Relaxed point defects in NaBiS2 (R-3m)

Each is one defect in a periodic cell, named by the atoms that it adds and removes. Nearby atoms may have rearranged, and its site needn't be the most stable one. Unless it was free, the lattice is the bulk crystal's, which may come from another functional.

One Bi vacancy (Bi15Na16S32), relaxed in r2SCAN+rVV10:
63
Lattice="8.0504 -4.6479 -6.6958 0 9.2959 -6.6958 16.1009 9.2959 -6.6958" pbc="T T T"
S 20.12 11.628 -18.361
Bi 20.025 9.331 -16.749
S 18.161 10.489 -15.166
Na 20.039 11.565 -13.471
Na 12.079 4.62 -13.365
Na 20.085 4.664 -13.4
Na 22.111 8.123 -13.418
Na 14.042 8.231 -13.426
Na 18.118 8.247 -13.414
Na 16.14 11.604 -13.422
Na 16.095 4.546 -13.312
S 8.082 2.302 -11.654
S 6.021 5.805 -11.663
S 10.051 5.774 -11.656
S 14.089 5.897 -11.703
S 18.08 5.905 -11.714
S 8.031 9.271 -11.682
S 16.064 9.308 -11.67
S 11.986 9.373 -11.66
S 10.257 12.766 -11.747
S 12.137 2.269 -11.635
S 16.103 2.382 -11.617
S 14.178 12.803 -11.637
Bi 10.072 10.6 -10.218
Bi 16.096 6.957 -10.073
Bi 14.087 10.499 -10.051
Bi 16.111 13.958 -10.08
Bi 18.028 3.34 -10.044
Bi 14.168 3.417 -10.034
Bi 6.026 3.475 -10.014
Bi 10.098 3.506 -10.037
Bi 20.074 6.883 -10.044
Bi 8.077 6.969 -10.04
Bi 12.082 6.988 -10.007
Bi 18.096 10.48 -10.047
Bi 12.193 0.079 -9.869
S 7.736 12.301 -9.169
S 12.048 4.737 -8.45
S 10.02 8.174 -8.454
S 11.996 11.646 -8.452
S 10.174 1.123 -8.427
S 6.112 1.207 -8.384
S 8.078 4.623 -8.417
S 16.11 4.647 -8.422
S 4.123 4.667 -8.373
S 6.046 8.11 -8.41
S 18.117 8.118 -8.424
S 14.052 8.15 -8.433
S 16.074 11.592 -8.431
S 13.976 1.323 -8.34
Na 10.039 -1.203 -6.696
Na 8.157 2.333 -6.661
Na 12.133 2.425 -6.696
Na 2.046 5.783 -6.688
Na 10.028 5.836 -6.665
Na 14.092 5.818 -6.696
Na 6.133 5.871 -6.673
Na 16.083 9.266 -6.696
S 3.999 -0.004 -4.981
S 2.068 3.469 -4.937
S 6.784 3.555 -4.222
Bi 5.95 1.012 -3.348
S 4.013 2.295 -1.71
